Relaxed surfaces of Mn3Al9Si (P63/mmc)

Miller indices refer to the conventional cell with roughly a = 7.5 Å, c = 7.7 Å. A slab's termination, or an adsorbate's site, needn't be the most stable one. Unless it was free, the lattice is the bulk crystal's, which may come from another functional.

A (21-32) slab (90 Al, 30 Mn and 10 Si atoms, net moment 68.9 μB), relaxed in r2SCAN:
130
Lattice="10.711 0 0 -0.2925 16.7937 0 0 0 24.1101" pbc="T T F"
Mn 10.123 2.034 7.12
Al 3.788 0.482 7.345
Al -0.019 14.463 7.401
Al 6.334 16.126 7.388
Al 7.518 6.092 7.464
Mn 5.591 10.89 7.633
Si 7.828 1.582 7.741
Al 4.028 3.196 7.678
Al 5.918 8.285 7.743
Al 2.152 5.537 7.82
Al 10.258 6.608 7.797
Al 1.762 8.193 7.794
Si 7.854 10.125 7.848
Mn 9.051 16.467 7.826
Mn 6.67 3.707 7.906
Mn 10.083 9.204 7.981
Al 5.455 13.586 8.049
Al 2.598 14.784 7.955
Al 1.135 0.263 8.089
Al 3.253 12.047 8.128
Al 9.735 11.953 8.097
Al 8.102 14.218 8.205
Al 1.215 3.06 8.536
Al 9.227 4.089 8.527
Al 4.906 5.653 8.496
Mn 5.664 1.387 8.683
Al 1.117 10.554 9.131
Al 3.843 9.534 9.177
Mn 7.37 12.101 9.202
Al 8.148 7.879 9.36
Al 4.604 16.001 9.53
Al 1.065 13.286 9.715
Al 9.905 1.5 9.799
Mn 2.928 4.252 9.848
Al 3.249 1.59 9.85
Al 10.019 15.554 9.927
Al 7.322 16.666 9.878
Si 5.237 3.397 10.001
Mn 6.494 9.808 9.956
Si 5.106 11.809 10.003
Mn 7.533 2.531 10.108
Al 7.173 5.269 10.123
Al 2.801 6.924 10.123
Al 0.1 8.06 10.095
Mn 3.678 13.829 10.065
Al 0.543 5.319 10.208
Al 9.071 10.347 10.261
Al 5.453 7.636 10.401
Al 6.314 14.071 10.639
Al 1.949 15.761 10.635
Mn 2.771 11.498 10.72
Al 9.06 13.099 10.657
Mn 4.762 5.449 11.234
Al 5.546 1.164 11.406
Al 1.22 2.861 11.386
Al 9.187 3.853 11.363
Al 2.055 9.312 11.557
Al 9.162 6.579 11.798
Al 6.992 11.634 11.838
Al 4.709 10.002 11.866
Al 0.387 11.678 11.878
Mn 0.031 14.355 11.936
Mn 3.851 3.104 11.971
Al 7.409 8.869 11.975
Al 8.219 1.371 12.135
Si 2.458 5.12 12.055
Mn 1.066 7.135 12.139
Si 2.312 13.517 12.055
Al 0.208 0.238 12.244
Mn 4.593 12.678 12.175
Al 4.237 15.356 12.232
Al 6.466 3.661 12.312
Al 8.343 15.4 12.273
Al 2.862 0.927 12.554
Al 6.441 6.387 12.747
Al 3.697 7.379 12.724
Al 10.081 9.075 12.704
Mn 0.155 4.791 12.876
Mn 1.853 15.535 13.39
Al 2.676 11.273 13.475
Al 9.021 12.963 13.471
Al 6.276 13.934 13.453
Al 10.174 2.604 13.709
Al 6.265 16.686 13.849
Al 4.374 4.92 13.902
Al 4.817 2.18 14.016
Al 2.116 3.316 13.987
Al 8.455 4.97 13.987
Mn 8.095 7.708 14.002
Mn 0.946 13.204 14.045
Si 10.39 6.842 14.109
Si 10.229 15.225 14.107
Mn 9.134 0.432 14.154
Al 8.014 10.367 14.232
Al 5.316 11.479 14.183
Mn 1.989 5.988 14.263
Al 1.668 8.65 14.26
Al 5.723 8.74 14.312
Al 3.559 13.747 14.396
Al 0.02 11.033 14.58
Al 7.479 2.361 14.75
Al 1.074 0.705 14.933
Mn 7.966 14.933 14.908
Al 3.507 16.479 14.979
Mn 9.964 8.853 15.427
Al 0.011 4.587 15.614
Al 6.401 6.151 15.584
Al 3.702 7.18 15.574
Al 7.233 12.815 15.905
Al 3.782 9.977 16.021
Al 1.371 14.986 15.982
Al 5.6 15.081 16.013
Mn 5.545 1.036 16.129
Al 9.88 13.447 16.061
Mn 8.957 6.533 16.204
Al 2.026 12.249 16.155
Si 7.774 0.115 16.262
Al 3.155 2.047 16.316
Al 5.37 3.632 16.313
Al 2.765 4.703 16.29
Mn 6.284 10.566 16.284
Al 9.71 1.955 16.367
Al 0.889 7.044 16.432
Si 7.799 8.658 16.369
Mn 9.745 16.143 16.477
Al 8.11 4.147 16.647
Al 9.001 10.907 16.723
Al 4.643 12.57 16.709
Al 1.129 9.758 16.765
Mn 5.505 8.206 16.99

A (10-10) slab (36 Al, 12 Mn and 4 Si atoms, net moment 23.2 μB), relaxed in r2SCAN:
52
Lattice="7.4697 0 0 0 7.6766 0 0 0 26.6665" pbc="T T F"
Al 1.336 5.757 7.166
Al 6.134 5.757 7.166
Al 3.735 4.409 7.482
Al 3.735 7.105 7.482
Mn 3.735 1.919 8.462
Al 1.458 0.455 8.756
Al 6.011 0.455 8.756
Al 1.458 3.383 8.756
Al 6.011 3.383 8.756
Al 0 5.757 9.535
Mn 2.413 5.757 9.487
Mn 5.056 5.757 9.487
Si 3.735 3.851 10.138
Si 3.735 7.664 10.138
Al 0 1.919 10.583
Mn 2.444 1.919 10.822
Mn 5.026 1.919 10.822
Al 1.466 4.306 11.421
Al 6.004 4.306 11.421
Al 1.466 7.209 11.421
Al 6.004 7.209 11.421
Mn 3.735 5.757 11.653
Al 3.735 0.48 12.731
Al 3.735 3.359 12.731
Al 1.387 1.919 13.02
Al 6.083 1.919 13.02
Al 2.348 5.757 13.647
Al 5.122 5.757 13.647
Al 0 4.318 13.936
Al 0 7.197 13.936
Mn 0 1.919 15.014
Al 2.269 0.468 15.245
Al 5.201 0.468 15.245
Al 2.269 3.37 15.245
Al 5.201 3.37 15.245
Mn 1.291 5.757 15.845
Mn 6.179 5.757 15.845
Al 3.735 5.757 16.084
Si 0 0.012 16.528
Si 0 3.826 16.528
Al 3.735 1.919 17.132
Mn 1.321 1.919 17.18
Mn 6.148 1.919 17.18
Al 2.276 4.294 17.911
Al 5.193 4.294 17.911
Al 2.276 7.221 17.911
Al 5.193 7.221 17.911
Mn 0 5.757 18.205
Al 0 0.571 19.185
Al 0 3.267 19.185
Al 2.399 1.919 19.501
Al 5.071 1.919 19.501

A (10-11) slab (54 Al, 18 Mn and 6 Si atoms, net moment 37.5 μB), relaxed in r2SCAN with the first 31 atoms held:
78
Lattice="7.4697 0 0 3.7349 10.0388 0 0 0 28.5076" pbc="T T F"
Mn 7.47 9.301 11.307
Si 3.735 1.702 11.391
Mn 3.735 4.141 11.474
Al 1.464 0.493 12.087
Al 6.005 0.493 12.087
Al 3.735 6.69 12.166
Al 6.005 5.118 12.555
Al 8.934 5.118 12.555
Al 6.08 8.011 12.838
Al 8.86 8.011 12.838
Al 7.47 2.814 13.049
Mn 2.429 2.683 13.204
Mn 5.041 2.683 13.204
Al 3.735 0.376 13.702
Si 3.735 4.637 13.864
Al 3.735 8.898 14.026
Mn 5.041 6.59 14.524
Mn 9.898 6.59 14.524
Al 7.47 6.46 14.679
Al 1.39 1.263 14.89
Al 6.08 1.263 14.89
Al 6.005 4.156 15.173
Al 8.934 4.156 15.173
Al 3.735 2.584 15.563
Al 6.005 8.78 15.642
Al 8.934 8.78 15.642
Mn 3.735 5.132 16.254
Si 3.735 7.572 16.338
Mn 3.735 10.011 16.421
Al 6.005 6.363 17.033
Al 8.934 6.363 17.033
Al 3.735 0.824 7.225
Al 2.373 4.714 7.232
Al 5.097 4.714 7.232
Al 5.18 9.299 7.587
Al 9.759 9.299 7.587
Al 1.374 2.245 7.804
Al 6.096 2.245 7.804
Al 3.735 7.013 7.862
Mn 6.171 6.85 8.217
Mn 8.768 6.85 8.217
Al 7.47 4.64 8.593
Si 7.47 8.796 8.862
Al 3.735 3.047 9.076
Al 7.47 0.632 9.634
Mn 2.443 0.732 9.579
Mn 5.027 0.732 9.579
Al 2.371 5.456 9.943
Al 5.099 5.456 9.943
Al 5.185 8.33 10.22
Al 9.755 8.33 10.22
Al 7.47 6.734 10.601
Al 1.455 2.934 10.672
Al 6.014 2.934 10.672
Al 7.47 2.535 17.097
Al 2.279 0.962 17.507
Al 5.191 0.962 17.507
Al 2.363 3.846 17.805
Al 5.107 3.846 17.805
Mn 5.045 8.558 18.144
Mn 9.894 8.558 18.144
Al 7.47 8.676 18.067
Al 3.735 6.271 18.662
Si 7.47 0.509 18.766
Al 7.47 4.708 18.961
Mn 1.299 2.433 19.471
Mn 6.171 2.433 19.471
Al 3.735 2.354 19.806
Al 6.086 7.144 19.942
Al 8.854 7.144 19.942
Al 2.293 0.053 20.124
Al 5.177 0.053 20.124
Al 3.735 8.55 20.483
Al 2.308 4.614 20.564
Al 5.162 4.614 20.564
Mn 7.47 0.977 21.299
Si 7.47 3.364 21.358
Mn 7.47 5.707 21.481

A (10-12) slab (72 Al, 24 Mn and 8 Si atoms, net moment 52.5 μB), relaxed in r2SCAN:
104
Lattice="7.4697 0 0 0 15.0439 0 0 0 27.2911" pbc="T T F"
Al 3.735 0.559 7.281
Al 0 13.103 7.266
Mn 1.27 0.356 7.363
Mn 6.2 0.356 7.363
Al 2.296 2.852 7.59
Al 5.174 2.852 7.59
Al 0 4.395 7.711
Mn 3.735 7.399 7.825
Al 1.433 10.952 8.528
Al 6.037 10.952 8.528
Al 2.384 13.484 8.493
Al 5.086 13.484 8.493
Si 3.735 9.613 8.573
Si 0 1.988 8.673
Al 2.34 5.513 8.678
Al 5.13 5.513 8.678
Al 1.407 8.135 8.878
Al 6.062 8.135 8.878
Mn 3.735 11.724 9.552
Al 0 14.464 9.671
Al 2.305 1.072 9.787
Al 5.165 1.072 9.787
Al 3.735 3.476 9.995
Mn 1.303 3.582 9.96
Mn 6.167 3.582 9.96
Al 0 5.916 10.199
Al 3.735 7.491 10.465
Mn 2.425 9.811 10.723
Mn 5.044 9.811 10.723
Al 0 9.992 10.654
Al 1.467 12.335 10.94
Al 6.003 12.335 10.94
Mn 0 1.613 11.096
Al 3.735 13.933 11.078
Al 2.268 5.299 11.703
Al 5.201 5.299 11.703
Al 1.382 7.91 11.83
Al 6.088 7.91 11.83
Si 0 3.924 11.984
Si 3.735 11.413 12.018
Al 2.276 2.553 12.235
Al 5.193 2.553 12.235
Al 1.394 14.962 12.157
Al 6.075 14.962 12.157
Mn 0 6.197 12.867
Al 3.735 8.932 12.928
Al 1.469 10.548 13.09
Al 6 10.548 13.09
Mn 2.435 13.063 13.27
Mn 5.035 13.063 13.27
Al 0 12.884 13.384
Al 3.735 0.363 13.562
Al 0 1.908 13.73
Al 3.735 4.431 13.907
Mn 1.3 4.252 14.021
Mn 6.17 4.252 14.021
Al 2.266 6.767 14.202
Al 5.204 6.767 14.202
Al 0 8.383 14.363
Mn 3.735 11.118 14.425
Al 2.341 2.352 15.134
Al 5.129 2.352 15.134
Al 1.458 14.761 15.056
Al 6.011 14.761 15.056
Si 0 5.901 15.273
Si 3.735 13.391 15.308
Al 2.353 9.405 15.461
Al 5.116 9.405 15.461
Al 1.466 12.015 15.588
Al 6.003 12.015 15.588
Mn 3.735 0.658 16.195
Al 0 3.382 16.214
Al 2.268 4.98 16.351
Al 5.202 4.98 16.351
Al 3.735 7.323 16.637
Mn 1.31 7.504 16.568
Mn 6.16 7.504 16.568
Al 0 9.823 16.826
Al 3.735 11.399 17.092
Mn 2.432 13.733 17.331
Mn 5.038 13.733 17.331
Al 0 13.839 17.296
Al 1.43 1.199 17.504
Al 6.04 1.199 17.504
Al 3.735 2.851 17.62
Mn 0 5.591 17.739
Al 2.327 9.18 18.413
Al 5.142 9.18 18.413
Si 3.735 0.283 18.618
Al 1.395 11.802 18.613
Al 6.075 11.802 18.613
Si 0 7.702 18.718
Al 1.351 3.831 18.798
Al 6.119 3.831 18.798
Al 2.302 6.363 18.763
Al 5.168 6.363 18.763
Mn 0 9.916 19.466
Al 3.735 12.92 19.581
Al 1.439 14.463 19.701
Al 6.031 14.463 19.701
Mn 2.465 1.915 19.928
Mn 5.005 1.915 19.928
Al 0 1.712 20.01
Al 3.735 4.212 20.025

A (20-21) slab (72 Al, 24 Mn and 8 Si atoms, net moment 52 μB), relaxed in r2SCAN with the first 37 atoms held:
104
Lattice="7.4697 0 0 3.7349 16.6603 0 0 0 25.9205" pbc="T T F"
Al 7.47 3.008 10.825
Al 1.464 5.51 11.055
Al 6.005 5.51 11.055
Al 3.735 9.556 11.337
Mn 3.735 6.917 11.433
Al 6.08 11.017 11.587
Al 8.86 11.017 11.587
Al 7.47 13.569 11.698
Al 1.464 0.955 11.98
Al 6.005 0.955 11.98
Si 3.735 4.562 12.078
Al 6.005 8.17 12.176
Al 8.934 8.17 12.176
Al 3.735 12.216 12.458
Al 5.125 14.768 12.569
Al 9.815 14.768 12.569
Mn 3.735 2.208 12.723
Al 7.47 16.229 12.819
Al 1.464 3.615 13.101
Al 6.005 3.615 13.101
Al 7.47 6.117 13.331
Mn 2.429 6.038 13.518
Mn 5.041 6.038 13.518
Si 3.735 8.1 13.568
Mn 2.429 10.161 13.619
Mn 5.041 10.161 13.619
Al 7.47 10.082 13.805
Al 6.005 12.584 14.035
Al 8.934 12.584 14.035
Al 3.735 16.63 14.318
Mn 3.735 13.991 14.414
Al 2.345 1.431 14.568
Al 5.125 1.431 14.568
Al 3.735 3.983 14.679
Al 6.005 8.029 14.961
Al 8.934 8.029 14.961
Si 3.735 11.637 15.059
Al 2.377 6.152 7.227
Al 5.093 6.152 7.227
Al 3.735 8.572 7.288
Mn 6.196 8.495 7.49
Mn 8.744 8.495 7.49
Si 7.47 10.592 7.473
Mn 6.179 12.658 7.638
Mn 8.761 12.658 7.638
Al 3.735 12.747 7.743
Al 5.166 15.106 8.094
Al 9.774 15.106 8.094
Al 3.735 2.421 8.383
Mn 7.47 16.427 8.368
Al 1.372 4.007 8.538
Al 6.098 4.007 8.538
Al 7.47 6.484 8.599
Al 5.174 10.556 8.894
Al 9.765 10.556 8.894
Al 1.431 1.076 9.127
Al 6.039 1.076 9.127
Si 7.47 14.124 9.155
Al 3.735 5.155 9.492
Al 2.37 7.722 9.598
Al 5.1 7.722 9.598
Al 7.47 9.171 9.824
Mn 7.47 11.776 9.759
Al 5.18 13.176 10.13
Al 9.759 13.176 10.13
Al 3.735 15.713 10.343
Si 3.735 1.008 10.612
Mn 2.438 3.089 10.637
Mn 5.032 3.089 10.637
Mn 6.179 15.622 10.579
Mn 8.761 15.622 10.579
Al 6.015 15.266 15.168
Al 8.925 15.266 15.168
Al 7.47 2.639 15.489
Al 1.391 5.161 15.553
Al 6.079 5.161 15.553
Mn 3.735 9.289 15.708
Al 3.735 6.657 15.809
Al 5.978 10.691 16.066
Al 8.962 10.691 16.066
Mn 5.052 13.133 16.434
Mn 9.887 13.133 16.434
Al 7.47 13.217 16.379
Si 3.735 15.191 16.503
Mn 1.295 0.597 16.613
Mn 6.175 0.597 16.613
Al 3.735 0.588 16.944
Al 2.285 2.993 17.086
Al 5.185 2.993 17.086
Al 7.47 7.004 17.362
Mn 7.47 4.463 17.55
Al 3.735 11.119 17.639
Al 2.344 8.461 17.654
Al 5.126 8.461 17.654
Al 6.026 15.124 17.935
Al 8.914 15.124 17.935
Si 7.47 2.093 18.087
Al 2.36 5.667 18.065
Al 5.11 5.667 18.065
Al 7.47 9.712 18.125
Al 6.109 12.192 18.533
Al 8.831 12.192 18.533
Al 3.735 13.695 18.761
Mn 3.735 16.399 18.759

A (0001) slab (72 Al, 24 Mn and 8 Si atoms, net moment 48 μB), relaxed in r2SCAN:
104
Lattice="7.4697 0 0 0 12.9379 0 0 0 29.6331" pbc="T T F"
Si 0 0.018 7.084
Al 0 2.553 7.72
Al 1.451 5.118 7.746
Al 6.019 5.118 7.746
Al 3.735 9.16 7.723
Al 2.227 11.686 7.702
Al 5.243 11.686 7.702
Al 0 7.063 8.914
Al 1.364 9.435 8.944
Al 6.105 9.435 8.944
Al 3.735 0.571 9.01
Al 2.372 2.928 8.984
Al 5.098 2.928 8.984
Mn 3.735 4.996 9.016
Mn 2.473 7.211 8.994
Mn 4.997 7.211 8.994
Mn 1.28 0.734 9.107
Mn 6.19 0.734 9.107
Mn 0 11.477 9.095
Al 0 2.642 10.536
Al 1.446 5.141 10.513
Al 6.024 5.141 10.513
Al 3.735 9.123 10.51
Al 2.292 11.62 10.533
Al 5.178 11.62 10.533
Si 0 0.002 11.046
Si 3.735 6.467 10.97
Al 1.456 7.787 11.429
Al 6.014 7.787 11.429
Al 2.28 1.314 11.472
Al 5.19 1.314 11.472
Al 3.735 3.836 11.452
Al 0 10.31 11.45
Mn 0 1.51 12.924
Al 1.386 3.51 12.912
Al 6.083 3.51 12.912
Mn 2.419 5.712 12.872
Mn 5.05 5.712 12.872
Al 0 5.918 12.897
Mn 3.735 7.991 12.865
Al 2.344 9.981 12.914
Al 5.125 9.981 12.914
Mn 1.31 12.179 12.92
Mn 6.16 12.179 12.92
Al 3.735 12.385 12.932
Al 3.735 3.855 14.328
Al 1.468 7.779 14.318
Al 6.001 7.779 14.318
Al 0 10.322 14.349
Al 2.264 1.307 14.356
Al 5.205 1.307 14.356
Si 3.735 6.473 14.787
Si 0 12.934 14.846
Al 0 2.614 15.305
Al 1.47 5.162 15.277
Al 5.999 5.162 15.277
Al 3.735 9.085 15.285
Al 2.266 11.628 15.315
Al 5.203 11.628 15.315
Al 3.735 0.551 16.736
Al 2.349 2.959 16.721
Al 5.121 2.959 16.721
Mn 3.735 4.959 16.709
Al 0 7.022 16.701
Mn 2.425 7.228 16.713
Mn 5.045 7.228 16.713
Al 1.391 9.426 16.719
Al 6.079 9.426 16.719
Mn 1.315 0.757 16.761
Mn 6.154 0.757 16.761
Mn 0 11.416 16.768
Al 0 2.633 18.181
Al 1.455 5.155 18.161
Al 6.014 5.155 18.161
Al 3.735 9.097 18.183
Al 2.279 11.62 18.204
Al 5.191 11.62 18.204
Si 3.735 6.467 18.587
Si 0 0.002 18.663
Al 2.289 1.328 19.12
Al 5.181 1.328 19.12
Al 3.735 3.827 19.098
Al 1.443 7.787 19.1
Al 6.027 7.787 19.1
Al 0 10.284 19.123
Mn 2.455 5.734 20.526
Mn 5.015 5.734 20.526
Mn 3.735 7.93 20.539
Mn 0 1.473 20.617
Al 1.363 3.541 20.649
Al 6.107 3.541 20.649
Al 0 5.898 20.623
Mn 1.262 12.196 20.639
Mn 6.208 12.196 20.639
Al 2.37 9.972 20.689
Al 5.099 9.972 20.689
Al 3.735 12.344 20.72
Al 2.284 1.351 21.887
Al 5.186 1.351 21.887
Al 3.735 3.916 21.913
Al 1.508 7.721 21.931
Al 5.961 7.721 21.931
Al 0 10.246 21.911
Si 3.735 6.451 22.549

A (30-31) slab (90 Al, 30 Mn and 10 Si atoms, net moment 67.4 μB), relaxed in r2SCAN with the first 44 atoms held:
130
Lattice="7.4697 0 0 3.7349 23.921 0 0 0 24.3072" pbc="T T F"
Al 3.735 13.083 10.242
Al 2.271 6.578 10.349
Al 5.199 6.578 10.349
Al 3.735 9.089 10.266
Si 7.47 11.086 10.254
Mn 7.47 17.037 10.359
Al 2.345 1.047 10.508
Al 5.125 1.047 10.508
Mn 6.164 9.034 10.461
Mn 8.776 9.034 10.461
Al 7.47 2.528 10.573
Al 7.47 22.423 10.715
Al 5.199 18.373 10.939
Al 9.74 18.373 10.939
Si 7.47 14.781 11.292
Al 2.271 11.189 11.645
Al 5.199 11.189 11.645
Al 7.47 7.139 11.869
Al 3.735 3.113 12.01
Al 1.39 4.594 12.076
Al 6.08 4.594 12.076
Mn 6.164 20.528 12.123
Mn 8.776 20.528 12.123
Mn 7.47 12.526 12.225
Al 5.199 22.984 12.234
Al 9.74 22.984 12.234
Al 3.735 16.48 12.342
Si 7.47 18.476 12.33
Al 3.735 20.473 12.318
Mn 3.735 0.506 12.435
Al 2.271 13.969 12.425
Al 5.199 13.969 12.425
Mn 6.164 16.425 12.537
Mn 8.776 16.425 12.537
Al 2.345 8.438 12.583
Al 5.125 8.438 12.583
Al 7.47 9.919 12.649
Al 3.735 5.892 12.791
Al 1.464 1.843 13.015
Al 6.005 1.843 13.015
Si 7.47 22.172 13.368
Al 5.199 18.58 13.721
Al 9.74 18.58 13.721
Al 7.47 14.53 13.945
Si 3.735 23.851 7.151
Al 6.101 20.319 7.568
Al 8.839 20.319 7.568
Mn 1.291 5.721 7.942
Mn 6.179 5.721 7.942
Al 7.47 12.302 7.856
Al 2.374 13.803 7.922
Al 5.096 13.803 7.922
Mn 3.735 21.569 7.936
Al 3.735 16.307 8.02
Al 3.735 1.602 8.121
Si 7.47 3.651 8.109
Al 3.735 5.835 8.057
Al 2.306 8.223 8.078
Al 5.164 8.223 8.078
Mn 7.47 9.599 8.17
Al 6.022 23.091 8.186
Al 8.917 23.091 8.186
Al 6.08 17.603 8.321
Al 8.86 17.603 8.321
Mn 1.258 1.587 8.365
Mn 6.212 1.587 8.365
Al 3.735 19.073 8.468
Al 7.47 14.982 8.66
Al 2.31 10.987 8.798
Al 5.159 10.987 8.798
Si 7.47 7.381 9.257
Al 2.291 3.78 9.448
Al 5.179 3.78 9.448
Al 3.735 23.632 9.803
Al 7.47 19.631 9.932
Al 5.13 21.137 10.001
Al 9.81 21.137 10.001
Mn 6.15 13.132 10.107
Mn 8.789 13.132 10.107
Mn 7.47 5.128 10.162
Al 5.231 15.596 10.176
Al 9.709 15.596 10.176
Al 3.735 10.486 14.116
Mn 2.449 3.985 14.174
Mn 5.021 3.985 14.174
Al 6.107 11.978 14.176
Al 8.832 11.978 14.176
Al 1.447 6.472 14.307
Al 6.022 6.472 14.307
Mn 7.47 19.907 14.313
Si 3.735 1.942 14.379
Al 7.47 3.923 14.41
Mn 3.735 7.923 14.514
Al 5.231 21.351 14.487
Al 9.709 21.351 14.487
Al 3.735 23.898 14.487
Mn 6.154 23.817 14.561
Mn 8.786 23.817 14.561
Al 5.122 15.814 14.655
Al 9.817 15.814 14.655
Al 7.47 17.316 14.734
Al 3.735 13.296 14.9
Al 6.035 9.246 15.221
Al 8.904 9.246 15.221
Si 3.735 5.652 15.392
Al 1.439 2.047 15.872
Al 6.031 2.047 15.872
Al 7.47 21.953 16.002
Al 3.735 17.828 16.22
Al 6.075 19.312 16.335
Al 8.865 19.312 16.335
Mn 2.461 11.475 16.362
Mn 5.008 11.475 16.362
Al 6.059 13.883 16.426
Al 8.88 13.883 16.426
Mn 3.735 3.431 16.486
Al 1.429 4.805 16.573
Al 6.04 4.805 16.573
Al 7.47 7.195 16.622
Si 3.735 9.38 16.628
Al 7.47 11.458 16.569
Al 3.735 20.614 16.633
Mn 2.441 7.302 16.718
Mn 5.029 7.302 16.718
Mn 3.735 15.252 16.748
Al 3.735 0.717 16.798
Al 5.104 23.119 16.753
Al 9.835 23.119 16.753
Al 6.091 16.601 17.102
Al 8.848 16.601 17.102

A (30-31) slab (90 Al, 30 Mn and 10 Si atoms, net moment 68.2 μB), relaxed in r2SCAN with the first 51 atoms held:
130
Lattice="7.4697 0 0 3.7349 23.921 0 0 0 24.4358" pbc="T T F"
Al 1.464 1.843 10.363
Al 6.005 1.843 10.363
Si 7.47 22.172 10.715
Al 5.199 18.58 11.068
Al 9.74 18.58 11.068
Al 7.47 14.53 11.292
Al 3.735 10.503 11.434
Mn 2.429 3.997 11.546
Mn 5.041 3.997 11.546
Al 6.08 11.984 11.5
Al 8.86 11.984 11.5
Mn 7.47 19.916 11.648
Al 7.47 3.943 11.741
Al 1.464 6.453 11.658
Al 6.005 6.453 11.658
Si 3.735 1.946 11.753
Al 5.199 21.359 11.849
Al 9.74 21.359 11.849
Al 3.735 23.87 11.765
Mn 3.735 7.897 11.858
Al 5.125 15.829 12.007
Al 9.815 15.829 12.007
Mn 6.164 23.815 11.96
Mn 8.776 23.815 11.96
Al 7.47 17.309 12.073
Al 3.735 13.283 12.214
Al 1.464 9.233 12.438
Al 6.005 9.233 12.438
Si 3.735 5.641 12.791
Al 1.464 2.049 13.144
Al 6.005 2.049 13.144
Al 7.47 21.92 13.368
Al 3.735 17.894 13.51
Mn 2.429 11.388 13.622
Mn 5.041 11.388 13.622
Al 6.08 19.375 13.576
Al 8.86 19.375 13.576
Mn 3.735 3.386 13.724
Al 6.005 13.844 13.734
Al 8.934 13.844 13.734
Al 7.47 7.34 13.841
Si 3.735 9.336 13.829
Al 7.47 11.333 13.817
Al 1.464 4.829 13.925
Al 6.005 4.829 13.925
Mn 3.735 15.287 13.934
Mn 2.429 7.285 14.036
Mn 5.041 7.285 14.036
Al 3.735 0.779 14.149
Al 5.125 23.219 14.083
Al 9.815 23.219 14.083
Mn 7.47 5.353 7.294
Al 7.47 19.715 7.261
Al 5.106 21.206 7.32
Al 9.833 21.206 7.32
Si 7.47 11.057 7.428
Mn 6.176 13.126 7.359
Mn 8.763 13.126 7.359
Al 3.735 23.699 7.41
Al 3.735 9.008 7.528
Al 3.735 13.236 7.456
Al 5.167 15.621 7.512
Al 9.773 15.621 7.512
Mn 7.47 17.004 7.6
Al 2.356 6.558 7.718
Al 5.114 6.558 7.718
Mn 6.201 8.96 7.731
Mn 8.738 8.96 7.731
Al 2.341 1.077 7.758
Al 5.128 1.077 7.758
Al 7.47 2.579 7.976
Al 7.47 22.372 8.077
Al 5.171 18.379 8.215
Al 9.769 18.379 8.215
Si 7.47 14.774 8.685
Al 2.306 11.193 8.866
Al 5.163 11.193 8.866
Al 7.47 7.158 9.26
Al 3.735 3.068 9.424
Al 1.405 4.594 9.352
Al 6.065 4.594 9.352
Mn 6.153 20.52 9.526
Mn 8.787 20.52 9.526
Mn 7.47 12.494 9.567
Al 3.735 20.453 9.595
Al 5.23 22.982 9.593
Al 9.709 22.982 9.593
Al 3.735 16.497 9.674
Si 7.47 18.483 9.706
Mn 3.735 0.499 9.774
Al 2.286 13.951 9.773
Al 5.183 13.951 9.773
Al 2.377 8.452 9.915
Al 5.092 8.452 9.915
Mn 6.184 16.436 9.914
Mn 8.755 16.436 9.914
Al 7.47 9.942 9.98
Al 3.735 5.889 10.142
Al 3.735 20.688 14.28
Al 6.013 16.639 14.462
Al 8.926 16.639 14.462
Si 3.735 13.037 14.859
Al 6.049 9.435 15.298
Al 8.89 9.435 15.298
Al 3.735 5.414 15.429
Al 7.47 1.335 15.645
Mn 5.018 18.808 15.708
Mn 9.922 18.808 15.708
Al 2.343 2.802 15.757
Al 5.126 2.802 15.757
Mn 3.735 10.824 15.935
Al 6.021 21.25 15.877
Al 8.918 21.25 15.877
Al 6.062 12.206 16.013
Al 8.877 12.206 16.013
Si 3.735 16.749 16.006
Al 7.47 4.103 16.104
Mn 2.432 14.681 16.105
Mn 5.038 14.681 16.105
Al 7.47 14.65 16.092
Al 7.47 18.88 16.062
Mn 3.735 22.752 16.133
Al 1.353 6.601 16.192
Al 6.116 6.601 16.192
Al 3.735 8.131 16.247
Al 2.364 0.095 16.516
Al 5.106 0.095 16.516
Si 3.735 20.452 16.891
Al 6.071 16.833 17.136
Al 8.869 16.833 17.136

A (0001) slab (36 Al, 12 Mn and 4 Si atoms, net moment 24.5 μB), relaxed in r2SCAN with the first 22 atoms held:
52
Lattice="7.4697 0 0 -3.7349 6.469 0 0 0 29.1575" pbc="T T F"
Al 2.271 1.311 11.454
Al 5.199 1.311 11.454
Al 3.735 3.847 11.454
Mn 0 1.508 12.897
Al -1.39 3.51 12.897
Al 1.39 3.51 12.897
Mn -2.429 5.715 12.897
Mn 2.429 5.715 12.897
Al 0 5.918 12.897
Al 2.271 1.311 14.341
Al 5.199 1.311 14.341
Al 3.735 3.847 14.341
Si 0 0 14.817
Al 0 2.622 15.292
Al -1.464 5.158 15.292
Al 1.464 5.158 15.292
Al 3.735 0.551 16.736
Mn 1.306 0.754 16.736
Mn 6.164 0.754 16.736
Al 2.345 2.959 16.736
Al 5.125 2.959 16.736
Mn 3.735 4.961 16.736
Si 0 0 7.043
Al 0 2.569 7.668
Al -1.51 5.184 7.668
Al 1.51 5.184 7.668
Al 3.735 0.57 8.948
Al 2.361 2.95 8.948
Al 5.109 2.95 8.948
Mn 1.277 0.737 9.078
Mn 6.193 0.737 9.078
Mn 3.735 4.995 9.078
Al 0 2.646 10.509
Al -1.443 5.146 10.509
Al 1.443 5.146 10.509
Si 0 0 11.021
Al 0 2.635 18.188
Al -1.453 5.151 18.188
Al 1.453 5.151 18.188
Si 0 0 18.641
Al 2.293 1.324 19.11
Al 5.177 1.324 19.11
Al 3.735 3.822 19.11
Mn 0 1.46 20.605
Mn -2.47 5.739 20.605
Mn 2.47 5.739 20.605
Al -1.355 3.53 20.667
Al 1.355 3.53 20.667
Al 0 5.877 20.667
Al 2.294 1.324 21.87
Al 5.176 1.324 21.87
Al 3.735 3.82 21.87
